Relaxed point defects in Mg2SnO4 (Pnma)

Each is one defect in a periodic cell, named by the atoms that it adds and removes. Nearby atoms may have rearranged, and its site needn't be the most stable one. Unless it was free, the lattice is the bulk crystal's, which may come from another functional.

One O vacancy (Mg32O63Sn16, charge +2), loosely relaxed in r2SCAN:
111
Lattice="10.2731 -6.1042 0 -10.2731 -6.1042 0 0 -6.1042 -10.4061" pbc="T T T"
Mg -2.891 -13.812 -10.283
Mg 7.382 -13.658 -10.283
Sn 6.198 -10.683 -10.155
O -0.95 -13.727 -9.495
O -0.951 -7.639 -9.495
O 1.803 -15.324 -9.181
O -8.468 -12.142 -9.18
O 4.43 -10.683 -9.222
O 1.719 -12.195 -9.118
O -3.41 -12.133 -9.139
O -0.775 -10.682 -9.072
O -3.41 -9.233 -9.139
O 1.719 -9.165 -9.119
O -0.681 -16.787 -8.989
O -3.413 -15.297 -9.04
O 6.86 -12.174 -9.04
O 4.248 -13.79 -8.724
O -6.025 -13.681 -8.723
Sn -9.186 -10.681 -8.055
Sn 1.029 -10.68 -8.066
Mg 2.326 -13.758 -7.87
Mg 2.326 -7.603 -7.869
Mg 5.071 -12.179 -7.789
Mg 5.071 -9.187 -7.788
Mg -4.886 -12.384 -7.7
Mg 7.932 -10.682 -7.714
Mg -4.886 -8.982 -7.7
Sn -1.103 -13.777 -7.569
Mg -2.315 -10.683 -7.638
Sn -1.104 -7.587 -7.569
O -4.224 -10.683 -6.892
O 6.024 -10.683 -6.879
O 0.666 -13.764 -6.644
O 0.665 -7.601 -6.644
O -1.778 -12.263 -6.489
O 3.349 -12.237 -6.536
O 8.519 -9.162 -6.464
O -6.827 -9.137 -6.549
O -1.779 -9.102 -6.489
O 3.35 -9.132 -6.535
O -1.755 -6.098 -6.463
O 3.444 -6.129 -6.547
O 5.8 -7.708 -6.325
O -4.473 -7.553 -6.325
O 0.856 -10.683 -6.152
O 0.959 -4.579 -6.137
Sn -6.274 -7.622 -5.409
Sn 4 -7.643 -5.407
Mg -7.407 -10.685 -5.317
Mg 2.801 -10.685 -5.289
Mg -0.035 -12.231 -5.217
Mg -10.247 -9.166 -5.199
Mg -0.035 -9.134 -5.218
Mg 0.025 -6.096 -5.2
Mg 7.438 -7.665 -5.119
Mg -2.835 -7.602 -5.118
Sn 6.174 -10.688 -4.966
Sn -4.066 -10.687 -4.949
O -0.943 -13.767 -4.259
O -0.943 -7.6 -4.259
O 1.726 -12.197 -3.956
O -5.821 -10.686 -4.013
O 4.442 -10.686 -3.999
O -8.479 -9.159 -3.952
O 1.726 -9.166 -3.956
O 1.794 -6.1 -3.952
O -3.394 -12.202 -3.879
O -3.395 -9.17 -3.88
O 6.92 -9.213 -3.862
O -3.353 -6.055 -3.859
O -0.732 -10.683 -3.809
O -0.595 -4.579 -3.783
O 4.213 -7.673 -3.493
O -6.06 -7.593 -3.493
Sn 1.036 -10.681 -2.908
Sn 1.187 -4.577 -2.852
Mg -2.306 -4.579 -2.772
Mg -7.98 -7.619 -2.674
Mg 2.292 -7.639 -2.675
Mg -5.149 -9.147 -2.599
Mg 5.126 -6.119 -2.598
Mg -2.349 -10.683 -2.538
Mg 5.163 -9.191 -2.53
Mg -5.109 -6.077 -2.527
Sn 9.1 -7.671 -2.348
Sn -1.173 -7.59 -2.348
O 6.037 -4.58 -1.669
O -4.153 -4.581 -1.592
O 0.609 -7.614 -1.447
O 0.609 -1.543 -1.447
O 3.383 -9.173 -1.283
O -1.825 -9.096 -1.263
O 8.449 -6.165 -1.262
O -6.891 -6.095 -1.283
O 3.35 -6.148 -1.316
O 3.349 -3.016 -1.316
O -4.461 -7.669 -1.178
O 5.813 -7.597 -1.179
O -1.763 -6.002 -1.219
O -1.764 -3.156 -1.221
O 0.794 -10.683 -0.993
O 0.945 -4.579 -0.934
Mg 2.613 -10.686 -0.22
Sn -6.218 -7.625 -0.238
Sn 4.056 -7.643 -0.239
Mg 2.829 -4.583 -0.076
Mg -0.066 -9.161 -0.016
Mg 0.093 -6.155 -0.025
Mg 10.205 -6.099 -0.015
Sn -2.953 -4.579 -0.038
Mg 0.093 -3.001 -0.025

One Mg vacancy (Mg31O64Sn16, charge -2), loosely relaxed in r2SCAN:
111
Lattice="10.2731 -6.1042 0 -10.2731 -6.1042 0 0 -6.1042 -10.4061" pbc="T T T"
Mg -2.791 -13.751 -10.35
Mg 7.483 -13.73 -10.352
Mg 0.065 -15.328 -10.249
Mg -10.209 -12.137 -10.248
Sn -3.994 -10.69 -10.197
Sn 6.22 -10.692 -10.045
O -0.883 -13.719 -9.495
O -0.882 -7.646 -9.495
O -5.774 -10.692 -9.289
O 1.868 -15.31 -9.192
O -8.403 -12.157 -9.191
O 1.763 -12.161 -9.185
O 1.762 -9.203 -9.187
O -3.364 -12.194 -9.082
O -0.665 -10.683 -9.063
O 4.443 -10.689 -9.149
O -3.366 -9.183 -9.085
O -3.334 -15.266 -9.028
O 6.939 -12.22 -9.023
O -0.472 -16.785 -8.836
O 4.253 -13.704 -8.741
O 4.252 -7.671 -8.742
Sn 1.064 -10.681 -8.078
Mg 2.289 -13.712 -7.944
Mg 2.287 -7.654 -7.948
Mg -5.176 -12.207 -7.807
Sn -8.625 -10.681 -7.802
Mg -5.181 -9.174 -7.81
Mg -2.33 -10.685 -7.745
Mg 8.103 -10.682 -7.694
Sn -1.151 -13.767 -7.585
Mg 5.066 -12.278 -7.636
Mg 5.066 -9.106 -7.649
Sn -1.151 -7.6 -7.585
O -4.252 -10.689 -6.875
O 6.002 -10.689 -6.851
O -7.098 -9.215 -6.854
O 3.18 -6.064 -6.847
O 0.624 -13.719 -6.671
O 0.625 -7.651 -6.672
O -1.773 -12.224 -6.513
O -1.775 -9.144 -6.513
O 3.297 -12.39 -6.431
O 8.374 -9.074 -6.43
O 3.297 -9 -6.44
O -1.898 -6.188 -6.431
O 5.592 -7.444 -6.252
O 0.913 -10.683 -6.155
O -4.686 -7.85 -6.24
O 0.655 -4.579 -6.155
Sn -6.582 -7.982 -5.377
Sn 3.704 -7.31 -5.388
Mg 2.843 -10.693 -5.252
Mg -0.025 -15.248 -5.214
Mg -0.023 -12.212 -5.239
Mg -0.023 -9.152 -5.239
Mg -0.02 -6.116 -5.211
Mg -2.922 -7.669 -5.114
Mg 7.35 -7.58 -5.117
Sn -4.138 -10.667 -4.944
Sn 6.247 -10.675 -4.941
O -0.95 -13.712 -4.284
O -0.949 -7.649 -4.283
O 4.485 -10.677 -4.003
O -8.449 -8.936 -4.025
O 1.813 -6.317 -4.016
O 1.722 -12.163 -3.925
O -5.823 -10.663 -3.89
O 1.721 -9.192 -3.927
O 6.932 -9.173 -3.868
O -3.341 -6.075 -3.871
O -3.391 -12.142 -3.844
O -0.714 -10.681 -3.798
O -3.381 -9.207 -3.833
O -0.487 -4.569 -3.75
O -6.052 -7.638 -3.53
O 4.218 -7.614 -3.534
Sn 1.444 -4.574 -3.116
Sn 1.028 -10.677 -2.844
Mg -5.117 -9.148 -2.557
Mg 5.161 -9.146 -2.645
Mg 2.339 -7.727 -2.626
Mg -7.932 -7.524 -2.627
Mg -5.111 -6.104 -2.649
Mg 5.151 -6.098 -2.567
Mg -2.353 -10.678 -2.518
Mg -2.183 -4.574 -2.542
Sn -1.045 -7.665 -2.357
Sn 9.227 -7.59 -2.358
O -4.155 -4.573 -1.708
O 6.056 -4.575 -1.568
O 3.408 -9.149 -1.366
O 0.709 -7.68 -1.41
O -6.867 -6.101 -1.368
O 0.71 -1.474 -1.413
O -1.757 -9.139 -1.261
O -1.705 -6.135 -1.291
O 3.417 -6.139 -1.308
O 8.517 -6.115 -1.262
O -1.705 -3.013 -1.29
O 3.417 -3.009 -1.306
O 5.831 -7.657 -1.173
O -4.443 -7.589 -1.169
O 1.04 -4.575 -1.16
O 0.917 -10.681 -0.93
Sn 4.061 -7.667 -0.242
Sn -6.215 -7.582 -0.242
Mg 0.073 -6.096 -0.106
Mg -7.462 -4.574 -0.1
Mg 2.844 -4.575 -0.094
Mg 0.074 -3.057 -0.108

One Mg vacancy (Mg31O64Sn16, charge -1, atomic moments summing to 0.8 μB), loosely relaxed in r2SCAN:
111
Lattice="10.2731 -6.1042 0 -10.2731 -6.1042 0 0 -6.1042 -10.4061" pbc="T T T"
Mg -2.789 -13.751 -10.353
Mg 7.484 -13.738 -10.355
Mg 0.072 -15.281 -10.317
Mg -10.203 -12.189 -10.321
Sn -4.063 -10.697 -10.17
Sn 6.188 -10.698 -10.055
O -0.891 -13.719 -9.496
O -0.89 -7.651 -9.497
O 1.751 -12.169 -9.19
O -5.83 -10.698 -9.215
O 1.748 -9.208 -9.191
O -0.83 -16.788 -9.101
O 1.754 -15.382 -9.078
O -3.392 -12.202 -9.083
O -8.519 -12.1 -9.081
O -0.675 -10.688 -9.078
O 4.42 -10.695 -9.147
O -3.397 -9.184 -9.09
O -3.365 -15.274 -9.029
O 6.909 -12.221 -9.023
O 4.221 -13.721 -8.729
O 4.219 -7.662 -8.733
Sn 1.048 -10.688 -8.083
Mg 2.266 -13.709 -7.936
Mg 2.262 -7.671 -7.944
Mg -5.106 -12.25 -7.783
Mg -2.321 -10.689 -7.754
Mg -5.111 -9.142 -7.789
Mg 5.036 -9.119 -7.654
Sn -1.136 -13.758 -7.581
Mg 5.038 -12.277 -7.633
Sn -8.221 -10.691 -7.628
Mg 7.964 -10.686 -7.632
Sn -1.137 -7.616 -7.581
O -4.228 -10.695 -6.87
O 5.972 -10.693 -6.831
O -7.009 -9.225 -6.818
O 3.262 -6.066 -6.813
O 0.633 -13.715 -6.658
O 0.634 -7.657 -6.66
O -1.771 -12.222 -6.517
O -1.771 -9.153 -6.517
O 3.288 -12.408 -6.422
O 8.371 -9.074 -6.448
O 3.281 -9 -6.439
O -1.9 -6.194 -6.449
O 0.546 -4.58 -6.406
O 0.916 -10.686 -6.158
O -4.678 -7.829 -6.219
O 5.596 -7.489 -6.239
Sn 3.721 -7.354 -5.355
Mg -0.01 -15.272 -5.266
Sn -6.562 -7.963 -5.336
Mg -0.002 -6.091 -5.262
Mg -0.016 -12.215 -5.238
Mg 2.831 -10.701 -5.246
Mg -0.015 -9.148 -5.24
Mg -2.907 -7.644 -5.111
Mg 7.362 -7.585 -5.118
Sn 6.227 -10.659 -4.919
Sn -4.101 -10.647 -4.94
O -0.932 -13.731 -4.303
O -0.929 -7.624 -4.303
O -8.398 -8.948 -4.083
O 1.863 -6.299 -4.074
O 4.471 -10.668 -3.984
O 1.736 -12.162 -3.92
O -5.793 -10.639 -3.897
O 1.739 -9.187 -3.924
O 6.942 -9.17 -3.85
O -3.331 -6.054 -3.859
O -3.375 -12.138 -3.847
O -0.703 -10.675 -3.797
O -3.353 -9.186 -3.823
O -0.428 -4.566 -3.811
O -6.039 -7.619 -3.494
O 4.233 -7.617 -3.5
Sn 1.488 -4.571 -3.124
Sn 1.038 -10.672 -2.845
Mg -5.095 -9.139 -2.557
Mg 5.169 -9.14 -2.612
Mg 2.344 -7.719 -2.621
Mg -7.927 -7.523 -2.62
Mg -5.106 -6.094 -2.622
Mg 5.168 -6.085 -2.576
Mg -2.173 -4.576 -2.551
Mg -2.335 -10.679 -2.51
Sn -1.054 -7.663 -2.38
Sn 9.222 -7.599 -2.38
O -4.17 -4.568 -1.683
O 6.07 -4.57 -1.576
O 0.706 -7.673 -1.429
O 0.708 -1.485 -1.43
O -1.738 -9.138 -1.258
O 3.404 -9.132 -1.308
O -6.873 -6.103 -1.315
O -1.699 -6.137 -1.308
O 3.414 -6.114 -1.322
O 8.535 -6.122 -1.264
O -1.7 -3.018 -1.305
O 3.415 -3.02 -1.315
O -4.433 -7.596 -1.165
O 5.841 -7.633 -1.171
O 1.038 -4.576 -1.181
O 0.922 -10.681 -0.927
Sn -6.198 -7.611 -0.238
Sn 4.08 -7.619 -0.237
Mg 0.06 -6.093 -0.12
Mg -7.499 -4.568 -0.072
Mg 2.826 -4.57 -0.094
Mg 0.06 -3.066 -0.118

One Sn vacancy (Mg32O64Sn15, charge -4), loosely relaxed in r2SCAN:
111
Lattice="10.2731 -6.1042 0 -10.2731 -6.1042 0 0 -6.1042 -10.4061" pbc="T T T"
Mg 7.357 -13.784 -10.337
Mg -2.913 -13.699 -10.337
Mg -7.611 -10.69 -10.339
Mg 0.041 -15.34 -10.24
Sn -4.035 -10.692 -10.179
Mg 0.044 -6.039 -10.248
Sn 6.431 -10.689 -10.113
O 2.045 -14.955 -9.575
O -8.231 -12.525 -9.576
O -0.9 -13.717 -9.486
O -0.902 -7.657 -9.488
O -5.808 -10.689 -9.281
O 4.584 -10.686 -9.255
O -0.823 -16.797 -9.172
O 1.808 -12.177 -9.129
O 1.806 -9.196 -9.127
O -3.359 -15.207 -9.048
O 6.911 -12.276 -9.048
O -3.345 -12.149 -9.034
O -0.634 -10.69 -8.973
O -3.349 -9.23 -9.039
O -5.985 -13.746 -8.712
O 4.287 -13.729 -8.713
Sn 1.136 -10.687 -8.041
Mg 2.318 -13.868 -7.896
Mg 5.171 -12.198 -7.861
Mg 5.171 -9.173 -7.862
Mg 2.318 -7.502 -7.896
Mg -5.099 -12.238 -7.795
Mg -5.1 -9.132 -7.798
Mg -2.3 -10.678 -7.714
Mg 8.196 -10.676 -7.679
Sn -1.068 -13.741 -7.565
Sn -1.068 -7.606 -7.568
O 6.142 -10.684 -6.897
O -4.23 -10.683 -6.833
O 0.7 -13.659 -6.65
O -6.857 -9.096 -6.552
O 0.699 -7.694 -6.65
O 3.417 -6.168 -6.553
O -1.734 -12.225 -6.474
O 3.445 -12.187 -6.538
O 3.445 -9.181 -6.538
O -1.734 -9.128 -6.481
O 8.499 -9.081 -6.432
O -1.776 -6.168 -6.429
O -4.435 -7.637 -6.346
O 5.839 -7.625 -6.346
O 0.935 -10.68 -6.129
O 0.845 -4.574 -6.111
Mg -7.6 -10.684 -5.533
Sn 4.055 -7.662 -5.448
Sn -6.218 -7.602 -5.448
Mg 2.849 -10.683 -5.305
Mg -10.229 -9.183 -5.27
Mg 0.042 -6.069 -5.269
Mg 0.046 -9.169 -5.156
Mg 0.045 -12.186 -5.149
Mg -2.801 -7.652 -5.131
Mg 7.471 -7.609 -5.13
Sn 6.284 -10.684 -4.974
Sn -4.163 -10.683 -4.894
O -0.908 -13.728 -4.274
O -0.908 -7.631 -4.275
O 4.502 -10.682 -4.065
O 1.827 -12.175 -4.004
O -5.911 -10.682 -3.982
O 1.827 -9.18 -4.01
O -3.386 -12.174 -3.855
O -3.384 -9.193 -3.857
O 6.9 -9.168 -3.862
O -8.534 -9.12 -3.922
O -3.373 -6.095 -3.862
O 1.74 -6.132 -3.925
O -0.513 -10.676 -3.665
O -0.694 -4.576 -3.664
O -6.032 -7.647 -3.533
O 4.242 -7.614 -3.533
Sn 1.139 -4.574 -2.883
Sn 1.39 -10.675 -2.764
Mg -7.973 -7.62 -2.721
Mg 2.301 -7.632 -2.724
Mg 5.071 -9.169 -2.568
Mg -5.199 -6.094 -2.569
Mg -2.276 -10.684 -2.547
Mg -2.317 -4.582 -2.494
Mg -5.197 -9.091 -2.419
Sn -1.13 -7.632 -2.352
Sn 9.143 -7.636 -2.352
Mg 5.077 -6.173 -2.418
O -4.218 -4.579 -1.691
O 3.244 -9.27 -1.573
O -7.023 -5.993 -1.574
O 6.017 -4.579 -1.612
O 0.644 -7.612 -1.475
O 0.641 -1.549 -1.474
O -1.916 -9.082 -1.284
O 3.3 -6.231 -1.277
O 8.352 -6.186 -1.286
O 3.302 -2.929 -1.275
O -1.803 -6.133 -1.24
O -1.803 -3.03 -1.241
O 5.574 -7.798 -1.04
O -4.696 -7.466 -1.038
O 0.832 -10.685 -0.926
O 0.944 -4.581 -0.947
Sn 3.64 -7.865 -0.146
Sn -6.633 -7.395 -0.146
Mg 2.907 -4.581 -0.064
Mg 0.053 -6.124 -0.017
Mg 0.051 -3.041 -0.015

One Sn vacancy (Mg32O64Sn15, charge -3, atomic moments summing to 0.8 μB), loosely relaxed in r2SCAN:
111
Lattice="10.2731 -6.1042 0 -10.2731 -6.1042 0 0 -6.1042 -10.4061" pbc="T T T"
Mg 7.354 -13.757 -10.327
Mg -2.916 -13.727 -10.327
Mg -7.577 -10.69 -10.325
Mg 0.138 -15.292 -10.236
Mg -10.134 -12.191 -10.244
Sn -4.014 -10.692 -10.179
Sn 6.294 -10.691 -10.148
O 2.072 -14.95 -9.566
O -8.202 -12.532 -9.567
O -0.901 -13.738 -9.479
O -0.903 -7.637 -9.48
O -5.788 -10.69 -9.277
O 4.513 -10.687 -9.234
O -3.325 -15.288 -9.059
O 1.782 -12.178 -9.133
O 6.945 -12.197 -9.057
O 1.78 -9.195 -9.131
O -0.608 -16.797 -8.995
O -3.337 -12.161 -9.04
O -0.647 -10.691 -8.97
O -3.34 -9.219 -9.044
O -5.967 -13.76 -8.727
O 4.304 -13.717 -8.728
Sn 1.125 -10.688 -8.038
Mg 2.33 -13.838 -7.896
Mg 2.33 -7.533 -7.896
Mg -5.104 -12.235 -7.806
Mg 5.166 -12.203 -7.838
Mg 5.165 -9.17 -7.839
Mg -5.105 -9.138 -7.81
Mg -2.303 -10.676 -7.71
Mg 8.107 -10.675 -7.713
Sn -1.066 -13.721 -7.558
Sn -1.064 -7.621 -7.559
O 6.119 -10.684 -6.89
O -4.225 -10.684 -6.839
O 0.7 -13.679 -6.638
O -6.862 -9.1 -6.56
O 0.701 -7.672 -6.637
O 3.412 -6.168 -6.559
O -1.737 -12.218 -6.459
O 3.428 -12.197 -6.546
O 3.428 -9.175 -6.548
O -1.735 -9.131 -6.467
O 8.504 -9.089 -6.449
O -4.436 -7.629 -6.354
O 5.837 -7.636 -6.352
O -1.771 -6.157 -6.444
O 0.927 -10.679 -6.126
O 0.852 -4.573 -6.132
Mg -7.526 -10.686 -5.483
Sn 4.053 -7.664 -5.455
Sn -6.219 -7.605 -5.456
Mg 0.008 -15.256 -5.262
Mg 2.841 -10.685 -5.308
Mg 0.005 -6.095 -5.256
Mg 0.041 -12.173 -5.128
Mg 0.043 -9.177 -5.137
Mg -2.808 -7.647 -5.127
Mg 7.464 -7.615 -5.125
Sn 6.266 -10.684 -4.967
Sn -4.13 -10.685 -4.901
O -0.914 -13.722 -4.263
O -0.914 -7.634 -4.263
O 4.487 -10.682 -4.063
O 1.82 -12.17 -3.995
O -5.898 -10.681 -4.015
O -8.536 -9.156 -3.975
O 1.822 -9.175 -4.005
O 1.738 -6.087 -3.974
O -3.38 -9.189 -3.85
O 6.898 -9.172 -3.865
O -3.377 -6.092 -3.865
O -3.381 -12.179 -3.847
O -0.677 -4.572 -3.728
O -0.504 -10.671 -3.638
O -6.045 -7.647 -3.54
O 4.229 -7.614 -3.54
Sn 1.128 -4.568 -2.872
Sn 1.413 -10.668 -2.742
Mg -7.979 -7.627 -2.74
Mg 2.294 -7.618 -2.743
Mg 5.074 -9.167 -2.569
Mg -5.196 -6.099 -2.568
Mg -2.272 -10.684 -2.53
Mg -5.213 -9.095 -2.453
Mg 5.064 -6.171 -2.451
Mg -2.311 -4.58 -2.516
Sn -1.137 -7.666 -2.34
Sn 9.135 -7.603 -2.341
O -4.213 -4.58 -1.69
O 5.988 -4.58 -1.651
O 3.245 -9.269 -1.577
O -7.02 -5.998 -1.571
O 0.646 -7.616 -1.476
O 0.644 -1.55 -1.476
O 3.281 -6.219 -1.295
O 8.368 -6.159 -1.252
O -1.796 -6.14 -1.256
O -1.797 -3.022 -1.255
O 3.281 -2.944 -1.294
O -1.904 -9.109 -1.25
O 5.572 -7.766 -1.045
O -4.696 -7.503 -1.044
O 0.84 -10.687 -0.901
O 0.915 -4.581 -0.947
Sn 3.642 -7.852 -0.158
Sn -6.628 -7.416 -0.158
Mg 2.857 -4.582 -0.069
Mg 0.019 -6.119 -0.015
Mg 0.018 -3.047 -0.011

One interstitial Mg atom (Mg33O64Sn16, charge +2), loosely relaxed in r2SCAN:
113
Lattice="10.2731 -6.1042 0 -10.2731 -6.1042 0 0 -6.1042 -10.4061" pbc="T T T"
Mg -0.001 -15.265 -10.385
Mg 0 -12.202 -10.386
Mg 0.019 -9.16 -10.378
Mg 0.02 -6.1 -10.379
Mg -2.837 -13.732 -10.345
Mg 7.454 -13.732 -10.344
Sn 6.254 -10.736 -10.231
Sn -4.019 -10.624 -10.23
O -0.933 -13.733 -9.503
O -0.884 -7.629 -9.466
O -5.779 -10.674 -9.271
O 4.494 -10.688 -9.271
O -3.343 -15.333 -9.158
O -3.346 -12.132 -9.157
O 1.741 -15.273 -9.112
O -8.474 -12.181 -9.064
O 1.742 -12.196 -9.114
O 6.892 -12.217 -9.098
O 1.797 -9.183 -9.062
O -3.38 -9.144 -9.099
O -0.653 -16.811 -8.981
O -0.653 -10.659 -8.981
O -6.047 -13.733 -8.741
O 4.214 -13.733 -8.704
Sn -9.182 -10.666 -8.012
Sn 1.09 -10.7 -8.012
Mg 2.325 -13.735 -7.889
Mg -5.038 -12.215 -7.91
Mg 5.238 -9.144 -7.912
Mg 2.428 -7.63 -7.865
Mg 5.15 -12.208 -7.827
Mg -2.302 -10.687 -7.767
Mg 7.971 -10.675 -7.766
Mg -5.122 -9.152 -7.827
Sn -1.013 -13.732 -7.595
Sn -1.007 -7.628 -7.543
O -4.206 -10.673 -6.924
O 6.067 -10.686 -6.925
O 6.113 -7.628 -6.806
O 0.732 -13.732 -6.605
O -1.642 -12.21 -6.505
O 3.394 -12.202 -6.54
O -6.879 -9.155 -6.538
O 8.632 -9.152 -6.506
O -1.743 -9.129 -6.501
O 0.766 -7.623 -6.545
O -1.745 -6.129 -6.499
O -4.483 -7.627 -6.326
O 3.516 -8.965 -6.202
O 3.518 -6.289 -6.199
O 0.952 -10.631 -6.083
O 0.953 -4.625 -6.083
Sn -6.281 -7.626 -5.441
Mg -2.663 -13.733 -5.348
Mg -7.414 -10.671 -5.282
Mg 2.859 -10.688 -5.284
Sn 4.844 -7.628 -5.312
Mg 0.058 -15.227 -5.215
Mg 0.058 -12.24 -5.214
Mg -0.246 -9.301 -5.13
Mg -2.855 -7.626 -5.135
Mg 2.193 -7.629 -5.134
Mg -0.242 -5.959 -5.132
Sn 6.087 -10.759 -5.004
Sn -4.186 -10.602 -5.003
O -0.961 -13.733 -4.276
O 6.383 -8.93 -4.292
O -0.986 -7.629 -4.274
O 6.384 -6.327 -4.292
O 4.386 -10.807 -3.966
O -5.886 -10.552 -3.964
O 1.75 -12.193 -3.937
O -8.523 -9.171 -3.937
O -3.324 -9.245 -3.881
O 1.569 -9.08 -3.853
O 1.568 -6.179 -3.854
O -3.326 -6.011 -3.88
O -0.71 -4.488 -3.75
O -0.71 -10.771 -3.749
O 3.968 -7.629 -3.554
O -6.052 -7.628 -3.525
Sn 1.082 -10.712 -2.83
Sn 1.081 -4.547 -2.831
Mg -7.945 -7.63 -2.663
Mg -5.16 -9.15 -2.572
Mg 4.968 -9.165 -2.619
Mg -5.16 -6.105 -2.573
Mg 4.967 -6.091 -2.62
Mg -2.281 -10.594 -2.47
Mg -2.281 -4.666 -2.47
Mg 2.268 -7.629 -2.437
Sn -1.055 -7.63 -2.343
Sn 9.196 -7.629 -2.348
O -4.203 -10.737 -1.755
O -4.202 -4.518 -1.755
O 0.682 -1.524 -1.419
O -1.746 -9.122 -1.264
O 3.339 -9.119 -1.29
O 0.649 -7.629 -1.324
O -6.912 -6.113 -1.328
O -1.745 -6.137 -1.264
O 3.34 -6.135 -1.291
O 8.497 -6.118 -1.294
O -1.775 -3.037 -1.294
O 3.36 -3.036 -1.327
O -4.484 -7.627 -1.187
O 5.788 -7.627 -1.214
O 0.924 -10.684 -0.913
O 0.924 -4.574 -0.914
Sn -6.255 -7.627 -0.251
Sn 4.072 -7.627 -0.214
Mg -7.445 -4.577 -0.044
Mg 2.828 -4.574 -0.044

One interstitial Sn atom (Mg32O64Sn17, charge +2), loosely relaxed in r2SCAN:
113
Lattice="10.2731 -6.1042 0 -10.2731 -6.1042 0 0 -6.1042 -10.4061" pbc="T T T"
Mg 7.443 -13.751 -10.357
Mg -2.814 -13.73 -10.371
Mg 0.012 -12.194 -10.396
Sn 6.196 -10.7 -10.216
Sn -4.073 -10.707 -10.123
O -0.902 -13.716 -9.514
O -0.914 -7.621 -9.513
O -5.832 -10.693 -9.191
O 4.486 -10.694 -9.197
O -0.663 -16.76 -9.104
O -3.346 -15.3 -9.146
O 1.732 -15.286 -9.134
O -8.553 -12.154 -9.131
O -3.384 -12.212 -9.052
O 1.791 -12.169 -9.102
O 6.931 -12.182 -9.12
O -3.383 -9.184 -9.073
O 1.789 -9.158 -9.114
O -0.686 -10.666 -8.942
O 4.183 -13.68 -8.656
O 4.191 -7.686 -8.657
Sn -9.256 -10.664 -8.043
Sn 1.086 -10.658 -8.038
Mg 7.989 -10.68 -8.022
Mg 2.269 -7.534 -7.957
Mg 2.264 -13.801 -7.949
Mg -5.149 -12.21 -7.817
Mg 5.299 -12.239 -7.813
Mg -5.145 -9.16 -7.834
Mg 5.304 -9.124 -7.819
Mg -2.358 -10.685 -7.731
Sn -1.118 -13.668 -7.599
Sn -1.1 -7.71 -7.596
O -4.262 -10.682 -6.881
O 6.271 -10.679 -6.888
O 0.691 -13.591 -6.674
O 0.707 -7.791 -6.673
O 8.682 -9.237 -6.594
O -1.546 -6.02 -6.596
O -7.004 -9.052 -6.518
O -4.416 -7.761 -6.462
O 3.285 -6.193 -6.547
O -1.8 -12.22 -6.429
O -1.792 -9.158 -6.436
O 5.842 -7.505 -6.433
O 3.851 -11.982 -6.118
O 0.924 -10.692 -6.113
O 3.839 -9.381 -6.111
O 0.936 -4.575 -6.088
Sn -6.103 -7.708 -5.402
Sn 4.135 -7.543 -5.396
Mg 0.438 -15.008 -5.287
Mg -7.401 -10.69 -5.294
Mg 0.385 -6.356 -5.302
Mg -0.1 -12.178 -5.202
Sn 5.329 -10.675 -5.159
Mg -0.1 -9.223 -5.178
Mg -2.874 -7.74 -5.155
Mg 7.402 -7.573 -5.152
Sn -2.113 -4.593 -5.128
Sn -3.992 -10.722 -4.971
Mg 2.604 -10.69 -5.04
O -0.945 -13.862 -4.335
O 6.732 -9.341 -4.281
O -0.957 -7.564 -4.343
O -3.561 -5.951 -4.315
O -5.792 -10.716 -4.088
O -3.391 -12.238 -3.852
O 1.62 -12.236 -3.909
O -8.461 -9.22 -3.882
O -3.408 -9.183 -3.875
O 1.602 -9.194 -3.879
O 1.84 -6.133 -3.949
O -0.76 -10.73 -3.816
O 4.156 -10.684 -3.588
O -0.735 -4.72 -3.553
O 4.226 -7.661 -3.474
O -6.053 -7.621 -3.48
Sn 0.968 -10.73 -2.8
Sn 1.201 -4.655 -2.79
Mg -5.15 -9.156 -2.591
Mg 2.32 -7.705 -2.643
Mg -7.957 -7.626 -2.627
Mg 5.128 -6.114 -2.587
Mg -2.334 -10.641 -2.52
Mg 5.022 -9.179 -2.457
Mg -5.244 -6.08 -2.478
Sn -1.054 -7.574 -2.396
Sn 9.195 -7.564 -2.399
Mg -2.278 -4.555 -2.206
O -4.223 -10.675 -1.725
O -4.184 -4.57 -1.655
O 0.689 -7.54 -1.434
O 0.668 -1.495 -1.433
O -1.7 -9.11 -1.34
O 3.354 -6.054 -1.337
O 8.541 -6.066 -1.3
O 3.37 -3.055 -1.317
O -1.788 -2.926 -1.27
O 3.344 -9.073 -1.231
O -6.919 -6.156 -1.24
O -1.808 -6.169 -1.217
O -4.491 -7.622 -1.147
O 5.762 -7.596 -1.125
O 0.933 -10.661 -0.896
O 0.899 -4.549 -0.881
Sn -6.247 -7.68 -0.184
Sn 3.991 -7.531 -0.182
Mg -0.014 -12.182 -0.005
Mg 0 -9.133 -0.024
Mg -7.466 -4.567 -0.039
Mg 2.823 -4.552 -0.022
Mg 0.026 -2.996 -0.028
